Relaxed surfaces of NiPd3Si4 (P21/m)

Miller indices refer to the conventional cell with roughly a = 5.5 Å, b = 3.4 Å, c = 12.1 Å, beta = 90.3°. A slab's termination, or an adsorbate's site, needn't be the most stable one. Unless it was free, the lattice is the bulk crystal's, which may come from another functional.

A (012) slab (8 Ni, 24 Pd and 32 Si atoms), relaxed in r2SCAN:
64
Lattice="5.4714 0 0 -0.0408 13.8318 0 0 0 25.2731" pbc="T T F"
Si 0.901 9.21 7.311
Si 0.834 2.244 7.419
Si 1.722 5.635 7.369
Si 1.728 12.749 7.41
Pd 2.717 3.623 8.148
Pd 5.45 7.053 8.119
Pd 2.699 10.62 8.185
Ni 0.032 0.248 8.316
Pd 2.655 7.771 8.349
Pd 2.689 0.895 8.421
Pd 0.03 11.337 8.401
Ni 0.07 4.291 8.497
Si 3.73 5.656 9.008
Si 4.485 9.196 9.012
Si 4.557 2.293 9.121
Si 3.739 12.731 9.119
Si 1.654 4.197 10.203
Si 0.975 7.761 10.186
Si 0.914 0.83 10.272
Si 1.679 11.301 10.25
Pd 2.755 2.204 11.029
Pd 5.408 5.646 10.988
Pd 2.75 9.192 10.999
Ni 5.415 12.658 11.018
Ni 0.006 2.81 11.29
Pd 2.685 6.261 11.272
Pd 0.016 9.8 11.32
Pd 2.709 13.221 11.335
Si 4.603 0.802 12.125
Si 3.729 4.174 12.085
Si 4.464 7.697 12.1
Si 3.802 11.237 12.143
Si 1.628 2.595 13.13
Si 0.828 13.03 13.148
Si 0.967 6.135 13.173
Si 1.701 9.658 13.188
Pd 2.721 0.611 13.938
Pd 5.415 4.032 13.953
Pd 2.746 7.57 14.001
Ni 5.424 11.022 13.983
Pd 2.675 11.628 14.244
Ni 0.015 1.174 14.255
Pd 2.68 4.64 14.274
Pd 0.023 8.186 14.285
Si 3.752 2.53 15.023
Si 4.516 13.001 15.001
Si 4.456 6.071 15.087
Si 3.776 9.635 15.07
Si 1.692 1.101 16.154
Si 0.874 11.539 16.152
Si 0.946 4.636 16.261
Si 1.701 8.176 16.265
Ni 5.361 9.541 16.776
Pd 5.401 2.494 16.872
Pd 2.775 6.061 16.924
Pd 2.742 12.936 16.852
Ni 5.398 13.584 16.957
Pd 2.731 3.211 17.088
Pd 2.714 10.208 17.125
Pd -0.019 6.779 17.154
Si 3.703 1.083 17.863
Si 3.708 8.197 17.904
Si 4.597 11.588 17.854
Si 4.53 4.622 17.962

A (001) slab (4 Ni, 12 Pd and 16 Si atoms), relaxed in r2SCAN with the first 12 atoms held:
32
Lattice="5.4714 0 0 0 6.8628 0 0 0 26.2892" pbc="T T F"
Si 3.822 2.574 11.156
Si 3.822 6.005 11.156
Ni 5.462 0.858 11.786
Ni 5.462 4.289 11.786
Pd 2.734 0.858 12.465
Pd 2.734 4.289 12.465
Si 0.858 2.574 13.131
Si 0.858 6.005 13.131
Si 4.613 0.858 14.045
Si 4.613 4.289 14.045
Pd 2.737 2.574 14.712
Pd 2.737 6.005 14.712
Si 0.769 2.574 7.26
Si 4.611 0.965 8.038
Si 4.611 4.183 8.038
Pd 2.811 2.574 8.723
Pd 2.917 6.005 8.844
Pd 0.088 6.005 9.503
Pd 0.112 2.574 9.699
Si 1.768 0.807 10.171
Si 1.768 4.34 10.171
Ni 5.437 2.574 15.32
Ni 0.038 6.005 15.354
Si 1.568 0.912 15.997
Si 1.568 4.235 15.997
Si 3.522 2.574 17.036
Si 4.016 6.005 17.118
Pd 5.341 1.101 17.609
Pd 5.341 4.046 17.609
Pd 2.574 0.648 18.164
Pd 2.574 4.499 18.164
Si 0.72 6.005 18.667

A (10-2) slab (6 Ni, 18 Pd and 24 Si atoms), relaxed in r2SCAN:
48
Lattice="3.4314 0 0 0 16.2196 0 0 0 24.9254" pbc="T T F"
Pd 0.858 6.805 7.177
Pd 2.574 2.604 7.287
Si 2.574 8.517 7.27
Pd 2.574 10.938 7.253
Ni 0.858 14.929 7.473
Si 2.574 0.224 7.558
Si 2.574 5.014 7.757
Si 2.574 13.319 7.854
Si 0.858 2.995 8.801
Si 0.858 11.292 8.829
Si 0.858 7.808 9.333
Si 0.858 15.993 9.451
Ni 2.574 1.318 9.731
Pd 0.858 5.381 9.657
Pd 2.574 9.533 9.669
Pd 0.858 13.526 9.749
Pd 0.858 2.986 11.21
Pd 2.574 7.169 11.193
Ni 0.858 11.198 11.238
Pd 2.574 15.214 11.255
Si 2.574 4.755 11.418
Si 2.574 12.781 11.509
Si 2.574 1.309 12.028
Si 2.574 9.62 12.006
Si 0.858 7.556 12.897
Si 0.858 15.464 12.919
Si 0.858 12.302 13.417
Si 0.858 4.109 13.508
Pd 0.858 1.696 13.732
Pd 2.574 5.878 13.715
Pd 0.858 9.87 13.671
Ni 2.574 13.886 13.687
Ni 0.858 7.546 15.194
Pd 2.574 11.558 15.176
Pd 2.574 3.484 15.268
Pd 0.858 15.551 15.256
Si 2.574 9.091 15.474
Si 2.574 1.056 15.592
Si 2.574 5.869 16.124
Si 2.574 13.792 16.096
Si 0.858 11.764 17.072
Si 0.858 3.851 17.168
Si 0.858 8.641 17.368
Ni 2.574 10.155 17.452
Pd 0.858 6.26 17.639
Si 0.858 0.348 17.655
Pd 2.574 2.059 17.748
Pd 0.858 14.145 17.672

A (011) slab (8 Ni, 24 Pd and 32 Si atoms), relaxed in r2SCAN:
64
Lattice="5.4714 0 0 -0.0408 12.4898 0 0 0 27.667" pbc="T T F"
Si 1.665 9.565 7.427
Pd 2.67 11.648 8.018
Si 0.879 5.941 8.066
Ni 5.408 10.868 8.056
Si 4.679 0.514 8.403
Pd 2.682 7.534 8.489
Pd 0.018 8.226 8.626
Si 1.67 2.372 8.792
Si 3.713 9.76 8.999
Pd 5.434 4.004 9.295
Pd 2.633 4.762 9.319
Si 4.442 6.279 9.645
Si 0.903 11.848 9.752
Pd 2.786 0.796 10.269
Ni 0.02 1.496 10.351
Si 1.687 8.544 10.434
Si 3.689 2.991 10.616
Ni 5.425 10.037 10.916
Pd 2.719 10.632 11.105
Si 0.988 5.039 11.194
Pd 2.74 6.65 11.635
Si 4.579 12.182 11.559
Pd 0.007 7.305 11.773
Si 1.655 1.689 12.151
Si 3.797 8.88 12.312
Pd 5.394 3.234 12.523
Pd 2.678 3.922 12.713
Si 0.844 10.866 12.902
Si 4.491 5.486 13.095
Pd 2.707 12.416 13.375
Ni 0.015 0.568 13.542
Si 1.692 7.583 13.659
Si 3.738 2.079 14.008
Ni 5.416 9.094 14.125
Pd 2.683 9.735 14.292
Si 0.939 4.176 14.572
Si 4.545 11.286 14.765
Pd 2.753 5.74 14.954
Pd 0.037 6.427 15.144
Si 1.634 0.781 15.355
Si 3.775 7.973 15.516
Pd 5.424 2.357 15.894
Pd 2.691 3.012 16.032
Si 0.811 9.969 16.108
Si 4.443 4.622 16.473
Pd 2.671 11.52 16.562
Ni -0.035 12.114 16.751
Si 1.741 6.67 17.051
Si 3.744 1.117 17.233
Ni 5.411 8.166 17.316
Pd 2.645 8.865 17.398
Si 4.486 10.303 17.915
Si 0.988 3.383 18.022
Pd 2.797 4.9 18.348
Pd -0.003 5.658 18.372
Si 1.677 12.392 18.668
Si 3.761 7.289 18.875
Pd 5.413 1.436 19.041
Pd 2.749 2.127 19.178
Si 0.752 9.148 19.264
Si 4.552 3.721 19.601
Pd 2.719 10.503 19.649
Ni -0.018 11.284 19.611
Si 3.766 0.097 20.24
